Relaxed structures: I4/mcm Ta5Si3(110) on P61 In2Se3(10-10)

4 cells of Ta5Si3(110) on 1 of In2Se3(10-10), with [1-1-1] along [1-210]; the film is strained by +1.5% and −4.0% in the plane and +1.0% along its normal. The learned potential PET-MAD placed the film on the substrate, for up to three pairs of terminations. DFT then relaxed up to 6 Å on each side of the interface, with the rest of the substrate held and the rest of the film rigid, and the same atoms of each slab alone.

The interface (In48Se72Si48Ta80), relaxed in r2SCAN+rVV10:
248
Lattice="7.2031 0 0 0 19.3163 0 0 0 53.76" pbc="T T F"
Se 1.992 7.139 7.298
Se 1.872 12.246 7.449
Se 4.863 9.611 7.621
In 4.394 7.189 8.171
In 2.194 9.88 8.17
Se 1.607 3.582 9.397
Se 5.685 5.518 9.457
Se 6.052 0.214 9.557
In 0.967 6.34 9.632
Se 5.806 12.927 9.62
In 1.224 13.556 9.614
Se 1.3 16.096 9.553
In 5.927 10.398 9.917
In 6.468 2.644 9.954
Se 0.909 9.1 10.279
Se 2.375 19.102 11.589
Se 2.63 6.308 11.705
In 4.848 0.385 11.833
In 2.626 3.654 11.813
Se 4.257 10.029 11.794
Se 4.916 15.878 11.797
In 2.253 16.042 11.913
In 4.637 13.115 11.977
Se 2.059 13.185 12.085
Se 5.124 3.087 12.162
Se 5.843 6.829 13.432
Se 1.269 9.607 13.615
Se 1.067 2.896 13.72
In 1.193 6.973 13.79
In 5.827 9.669 13.816
In 1.377 0.011 13.956
In 6.01 16.631 13.981
Se 6.136 12.555 14.051
Se 5.934 19.265 14.156
Se 1.36 16.488 14.34
Se 5.115 3.61 15.6
In 2.55 3.23 15.848
In 4.775 6.45 15.778
Se 2.201 12.826 15.771
In 2.314 10.192 15.924
Se 2.191 6.116 15.998
In 4.723 13.412 16.02
Se 4.534 16.046 16.041
Se 2.874 0.391 16.054
Se 4.726 9.335 16.163
Se 6.079 18.993 17.846
In 6.081 3.753 17.99
Se 6.271 6.388 17.968
Se 0.728 10.049 17.956
Se 1.41 15.774 18.012
In 1.287 0.534 18.085
Se 1.401 3.168 18.239
In 1.052 12.889 18.162
In 6.03 16.108 18.232
Se 5.689 13.268 18.41
Se 2.241 6.829 19.67
Se 4.87 9.607 19.853
Se 4.669 2.896 19.959
In 4.794 6.973 20.028
In 2.225 9.669 20.054
In 4.978 0.011 20.194
In 2.409 16.631 20.219
Se 2.534 12.555 20.289
Se 2.333 19.265 20.394
Se 4.962 16.488 20.578
Se 1.514 3.61 21.838
In 1.173 6.45 22.016
Se 5.802 12.826 22.009
In 6.151 3.23 22.086
Se 5.793 6.116 22.236
In 5.916 10.192 22.162
Se 6.476 0.391 22.292
In 1.122 13.412 22.258
Se 0.932 16.046 22.279
Se 1.124 9.335 22.401
Se 2.478 18.993 24.084
In 2.48 3.753 24.228
Se 2.67 6.388 24.206
Se 4.329 10.049 24.194
Se 5.012 15.774 24.25
In 4.889 0.534 24.323
In 4.654 12.889 24.4
Se 5.002 3.168 24.477
In 2.428 16.108 24.47
Se 2.088 13.268 24.648
Se 5.843 6.829 25.908
Se 1.269 9.607 26.091
Se 1.067 2.896 26.197
In 1.193 6.973 26.266
In 5.827 9.669 26.292
In 1.377 0.011 26.432
Se 6.136 12.555 26.527
In 6.01 16.631 26.457
Se 5.934 19.265 26.632
Se 1.36 16.488 26.816
In 2.924 3.447 28.104
In 4.343 13.393 28.216
Se 3.068 0.715 28.335
In 4.799 6.668 28.253
Se 2.185 6.033 28.469
Se 4.857 15.859 28.657
Se 5.487 4.173 28.751
Se 4.862 9.195 28.754
In 1.862 9.326 28.96
Se 2.396 12.07 29.272
Se 6.132 0.656 29.666
In 0.639 16.389 29.869
In 1.296 1.212 30.18
Se 1.78 3.535 31.136
In 6.384 4.343 31.301
Se 2.676 14.753 31.259
In 6.211 18.473 31.741
Se 2.324 18.707 31.713
In 2.362 11.997 32.007
Se 5.298 11.155 32.235
In 4.257 16.529 32.246
Se 6.672 14.949 32.293
Se 4.747 2.182 32.396
Se 3.33 6.221 32.392
Se 6.739 7.66 32.4
Ta 2.821 3.44 33.717
Ta 1.759 14.88 33.713
Ta 3.503 0.332 33.799
Ta 5.348 5.281 33.79
Ta 4.568 8.133 33.824
Ta 7.064 9.924 33.804
Ta 6.418 12.924 33.803
Ta 1.061 17.873 33.813
Si 0.447 4.25 34.499
Si 2.253 9.134 34.552
Si 4.056 13.873 34.603
Si 5.878 18.742 34.571
Ta 4.4 10.964 34.814
Ta 1.841 12.012 34.827
Ta 6.235 15.797 34.82
Ta 0.873 1.363 34.887
Ta 5.527 2.42 34.858
Ta 2.611 6.156 34.907
Ta 0.083 7.213 34.932
Ta 3.711 16.872 35.007
Si 3.189 1.892 35.833
Si 0.471 13.927 35.844
Si 4.078 4.283 35.854
Si 4.954 6.69 35.9
Si 5.826 9.087 35.887
Si 6.737 11.467 35.864
Si 1.36 16.331 35.872
Si 2.268 18.777 35.889
Ta 1.74 3.746 36.87
Ta 6.399 4.796 36.884
Ta 3.519 8.566 36.891
Ta 0.973 9.623 36.88
Ta 5.355 13.396 36.885
Ta 2.777 14.43 36.9
Ta 7.146 18.234 36.883
Ta 4.597 19.307 36.899
Si 6.77 1.843 37.088
Si 1.364 6.688 37.116
Si 3.155 11.521 37.073
Si 5 16.328 37.109
Ta 1.835 1.014 37.949
Ta 4.509 2.733 37.933
Ta 5.405 10.643 37.945
Ta 0.899 12.377 37.945
Ta 0.029 15.456 37.943
Ta 3.615 5.801 37.951
Ta 6.308 7.554 37.951
Ta 2.726 17.212 37.956
Si 3.785 0.24 39.41
Ta 6.326 0.653 39.41
Ta 0.003 3.053 39.411
Si 2.545 3.471 39.411
Si 5.586 5.069 39.41
Ta 0.924 5.482 39.41
Ta 1.804 7.882 39.411
Si 4.346 8.3 39.411
Si 0.184 9.898 39.41
Ta 2.724 10.312 39.41
Ta 3.605 12.711 39.411
Si 6.147 13.129 39.411
Si 1.984 14.727 39.41
Ta 4.525 15.141 39.41
Ta 5.405 17.54 39.411
Si 0.745 17.958 39.411
Ta 1.822 0.994 40.872
Ta 4.508 2.721 40.871
Ta 3.623 5.823 40.872
Ta 6.309 7.55 40.871
Ta 5.424 10.652 40.872
Ta 0.906 12.379 40.871
Ta 0.021 15.481 40.872
Ta 2.707 17.208 40.871
Si 6.765 1.854 41.754
Si 1.363 6.683 41.754
Si 3.164 11.512 41.754
Si 4.964 16.341 41.754
Ta 1.758 3.769 41.895
Ta 6.374 4.771 41.892
Ta 3.559 8.598 41.895
Ta 0.971 9.6 41.892
Ta 5.36 13.427 41.895
Ta 2.772 14.429 41.892
Ta 7.161 18.256 41.895
Ta 4.573 19.258 41.892
Si 3.166 1.855 42.979
Si 4.066 4.27 42.976
Si 4.967 6.685 42.979
Si 5.867 9.099 42.976
Si 6.768 11.514 42.979
Si 0.465 13.928 42.976
Si 1.365 16.343 42.979
Si 2.265 18.757 42.976
Ta 0.837 1.359 43.944
Ta 5.494 2.354 43.947
Ta 2.638 6.188 43.944
Ta 0.092 7.184 43.947
Ta 4.438 11.017 43.944
Ta 1.893 12.012 43.947
Ta 6.239 15.846 43.944
Ta 3.693 16.842 43.947
Si 0.465 4.274 44.1
Si 2.266 9.103 44.1
Si 4.067 13.932 44.1
Si 5.868 18.761 44.1
Ta 3.628 0.305 45.105
Ta 2.705 3.41 45.104
Ta 5.428 5.134 45.105
Ta 4.506 8.239 45.104
Ta 0.026 9.963 45.105
Ta 6.307 13.068 45.104
Ta 1.827 14.792 45.105
Ta 0.904 17.897 45.104
Ta 6.309 0.636 46.345
Ta 0.017 3.063 46.328
Ta 0.907 5.465 46.345
Ta 1.818 7.892 46.328
Ta 2.707 10.294 46.345
Ta 3.619 12.721 46.328
Ta 4.508 15.123 46.345
Ta 5.419 17.55 46.328
Si 1.647 1.059 46.515
Si 4.679 2.639 46.514
Si 3.448 5.888 46.515
Si 6.48 7.468 46.514
Si 5.249 10.717 46.515
Si 1.078 12.298 46.514
Si 7.05 15.546 46.515
Si 2.878 17.127 46.514
